Relaxed structures: F-43m ZnSe(100) on P4/nmm LaSF(001)

2 cells of ZnSe(100) on 2 of LaSF(001), with [001] along [110]; the film is strained by +1.2% and +1.2% in the plane and −1.3% along its normal. The learned potential PET-MAD placed the film on the substrate, for up to three pairs of terminations. DFT then relaxed up to 6 Å on each side of the interface, with the rest of the substrate held and the rest of the film rigid, and the same atoms of each slab alone.

The interface (12 F, 12 La, 12 S, 14 Se and 14 Zn atoms), relaxed in r2SCAN+rVV10:
64
Lattice="4.0386 4.0386 0 -4.0386 4.0386 0 0 0 51.2" pbc="T T F"
S -2.017 4.04 6.54
S 2.022 4.04 6.54
La 0.004 2.014 7.435
La 0.004 6.053 7.435
F -4.033 4.034 9.052
F 0.006 4.034 9.052
F -2.017 6.054 9.05
F 2.022 6.054 9.05
La -2.017 4.037 10.657
La 2.022 4.037 10.657
S 0 2.019 11.48
S 0 6.058 11.48
S -2.019 4.039 13.586
S 2.019 4.039 13.586
La 0 2.019 14.408
La 0 6.058 14.408
F 0 0 15.999
F -2.019 2.019 15.999
F 2.019 2.019 15.999
F 0 4.039 15.999
La -2.019 4.039 17.59
La 2.019 4.039 17.59
S 0 2.019 18.413
S 0 6.058 18.413
S -2.019 4.039 20.518
S 2.019 4.039 20.518
La 0 2.03 21.342
La 0 6.047 21.342
F -2.019 2.019 22.935
F 2.019 2.019 22.935
F 0 4.038 22.891
F -4.038 4.038 22.976
La -2.044 4.038 24.528
La 2.044 4.038 24.527
S 0.001 2.145 25.386
S 0.001 5.93 25.386
Zn 0.001 4.036 27.147
Se -2.238 4.037 27.762
Se 2.24 4.037 27.762
Zn -2.018 2.018 29.149
Zn -2.018 6.056 29.149
Se 0.002 2.031 30.551
Se 0.002 6.042 30.552
Zn -4.037 4.037 31.931
Zn 0.002 4.037 31.949
Se -2.017 4.037 33.328
Se 2.021 4.037 33.328
Zn -2.017 2.018 34.721
Zn -2.017 6.056 34.721
Se 0.002 2.018 36.114
Se 0.002 6.056 36.114
Zn -4.037 4.037 37.507
Zn 0.002 4.037 37.507
Se -2.017 4.037 38.9
Se 2.021 4.037 38.9
Zn -2.017 2.018 40.293
Zn -2.017 6.056 40.293
Se -0.008 2.017 41.689
Se 0.011 6.056 41.686
Zn -4.035 4.035 43.096
Zn 0.003 4.037 43.098
Se 2.024 3.814 44.54
Se -2.017 4.26 44.54
Zn 2.012 6.056 44.647

The strained slab of F-43m ZnSe(100) alone (14 Se and 14 Zn atoms), relaxed in r2SCAN+rVV10:
28
Lattice="4.0386 4.0386 0 -4.0386 4.0386 0 0 0 30.24" pbc="T T F"
Zn -0.001 4.04 6.59
Se -2.242 4.037 6.7
Se 2.242 4.036 6.699
Zn -2.015 2.017 8.141
Zn -2.018 6.056 8.142
Se 0.002 2.031 9.554
Se 0.003 6.04 9.551
Zn -4.031 4.035 10.933
Zn 0.008 4.037 10.951
Se -2.013 4.035 12.331
Se 2.026 4.035 12.331
Zn -2.013 2.015 13.724
Zn -2.013 6.054 13.724
Se 0.007 2.015 15.117
Se 0.007 6.054 15.117
Zn -4.032 4.035 16.51
Zn 0.007 4.035 16.51
Se -2.013 4.035 17.903
Se 2.026 4.035 17.903
Zn -2.013 2.015 19.296
Zn -2.013 6.054 19.296
Se -0.004 2.015 20.692
Se 0.016 6.054 20.689
Zn -4.03 4.033 22.1
Zn 0.008 4.035 22.101
Se 2.028 3.812 23.543
Se -2.012 4.258 23.544
Zn 2.017 6.054 23.651

The interface (12 F, 12 La, 12 S, 14 Se and 14 Zn atoms), relaxed in r2SCAN+rVV10:
64
Lattice="4.0386 4.0386 0 -4.0386 4.0386 0 0 0 56" pbc="T T F"
S -2.017 4.04 7.442
S 2.022 4.04 7.442
La 0.004 2.014 8.337
La 0.004 6.053 8.337
F -4.033 4.034 9.954
F 0.006 4.034 9.954
F -2.017 6.054 9.952
F 2.022 6.054 9.952
La -2.017 4.037 11.558
La 2.022 4.037 11.558
S 0 2.019 12.382
S 0 6.058 12.382
S -2.019 4.039 14.488
S 2.019 4.039 14.488
La 0 2.019 15.31
La 0 6.058 15.31
F 0 0 16.901
F -2.019 2.019 16.901
F 2.019 2.019 16.901
F 0 4.039 16.901
La -2.019 4.039 18.492
La 2.019 4.039 18.492
S 0 2.019 19.314
S 0 6.058 19.314
S -2.019 4.039 21.42
S 2.019 4.039 21.42
La 0 2.02 22.246
La 0 6.057 22.246
F -2.02 2.02 23.835
F 2.018 2.019 23.835
F -4.036 4.039 23.829
F 0 4.039 23.84
La -2.023 4.039 25.378
La 2.025 4.039 25.48
S -0.007 2.001 26.323
S -0.007 6.077 26.323
Se 1.437 4.041 28.696
Zn 2.159 2.493 30.238
Zn 2.159 5.589 30.237
Se 0.075 1.983 31.566
Se 0.075 6.099 31.566
Zn -0.03 4.041 32.925
Zn -4.025 4.041 33.011
Se 1.998 4.042 34.349
Se -2.001 4.042 34.368
Zn -2.015 2.022 35.748
Zn -2.015 6.061 35.748
Se 0.005 2.022 37.141
Se 0.005 6.061 37.141
Zn -4.034 4.042 38.534
Zn 0.005 4.042 38.534
Se -2.015 4.042 39.927
Se 2.024 4.042 39.927
Zn -2.015 2.022 41.32
Zn -2.015 6.061 41.32
Se 0.005 2.022 42.713
Se 0.005 6.061 42.713
Zn 0.005 4.064 44.098
Zn 0.006 8.058 44.101
Se -2.012 4.044 45.512
Se 2.023 4.047 45.511
Zn -1.506 2.028 46.808
Zn 1.518 2.03 46.802
Se 0.009 2.006 48.523

The strained slab of F-43m ZnSe(100) alone (14 Se and 14 Zn atoms), relaxed in r2SCAN+rVV10:
28
Lattice="4.0386 4.0386 0 -4.0386 4.0386 0 0 0 33.6" pbc="T T F"
Se 2.019 4.037 6.813
Zn 2.023 2.526 8.531
Zn 2.025 5.552 8.529
Se 0.003 2.025 9.825
Se 0.005 6.06 9.824
Zn -3.999 4.044 11.231
Zn -0.018 4.043 11.239
Se -2.011 4.04 12.638
Se 2.031 4.039 12.608
Zn -2.007 2.021 14.011
Zn -2.007 6.059 14.011
Se 0.013 2.021 15.405
Se 0.013 6.059 15.405
Zn -4.026 4.04 16.798
Zn 0.013 4.04 16.798
Se -2.007 4.04 18.191
Se 2.032 4.04 18.191
Zn -2.007 2.021 19.584
Zn -2.007 6.059 19.584
Se 0.013 2.021 20.977
Se 0.013 6.059 20.977
Zn 0.013 4.062 22.362
Zn 0.014 8.056 22.365
Se -2.004 4.042 23.776
Se 2.031 4.045 23.774
Zn -1.498 2.026 25.071
Zn 1.526 2.029 25.066
Se 0.017 2.004 26.787
